Relaxed structures from a DFT study of the reaction RuF* → Ru* + F* on Ru(0001) precovered with 3.9 C per nm²

They can include metastable forms and reference structures, such as a clean host or a free molecule. Learned potentials proposed many of the starting structures, and made any amorphous part.

A slab (C4Ru64), relaxed in rev-vdW-DF2 with the first 32 atoms held:
68
Lattice="10.8425 0 0 -5.4212 9.3898 0 0 0 22.5" pbc="T T F"
Ru 0 1.565 6
Ru 2.711 1.565 6
Ru 5.421 1.565 6
Ru 8.132 1.565 6
Ru -1.355 3.912 6
Ru 1.355 3.912 6
Ru 4.066 3.912 6
Ru 6.777 3.912 6
Ru -2.711 6.26 6
Ru 0 6.26 6
Ru 2.711 6.26 6
Ru 5.421 6.26 6
Ru -4.066 8.607 6
Ru -1.355 8.607 6
Ru 1.355 8.607 6
Ru 4.066 8.607 6
Ru 1.355 0.783 8.138
Ru 4.066 0.783 8.138
Ru 6.777 0.783 8.138
Ru 9.487 0.783 8.138
Ru 0 3.13 8.138
Ru 2.711 3.13 8.138
Ru 5.421 3.13 8.138
Ru 8.132 3.13 8.138
Ru -1.355 5.477 8.138
Ru 1.355 5.477 8.138
Ru 4.066 5.477 8.138
Ru 6.777 5.477 8.138
Ru -2.711 7.825 8.138
Ru 0 7.825 8.138
Ru 2.711 7.825 8.138
Ru 5.421 7.825 8.138
Ru 8.131 1.565 10.248
Ru 4.065 3.913 10.248
Ru -0.001 6.26 10.248
Ru -4.067 8.608 10.248
Ru 0.004 1.556 10.284
Ru 2.712 1.565 10.284
Ru 5.431 1.565 10.284
Ru -1.354 3.912 10.283
Ru 1.365 3.913 10.284
Ru 6.781 3.904 10.284
Ru -2.701 6.26 10.284
Ru 2.715 6.251 10.284
Ru 5.423 6.259 10.283
Ru -1.351 8.598 10.284
Ru 1.357 8.607 10.283
Ru 4.076 8.608 10.284
Ru 4.112 0.756 12.328
Ru 0.046 3.103 12.328
Ru 6.823 5.45 12.328
Ru 2.757 7.798 12.328
Ru 6.713 0.749 12.404
Ru 9.53 0.757 12.394
Ru 1.352 0.855 12.404
Ru 2.646 3.096 12.404
Ru 5.465 3.105 12.394
Ru 8.129 3.202 12.404
Ru -1.419 5.444 12.404
Ru 1.398 5.452 12.394
Ru 4.063 5.549 12.404
Ru -2.667 7.8 12.394
Ru 5.357 7.791 12.404
Ru -0.003 7.897 12.404
C 8.132 1.565 13.426
C 4.066 3.912 13.425
C 0 6.26 13.425
C -4.066 8.607 13.425
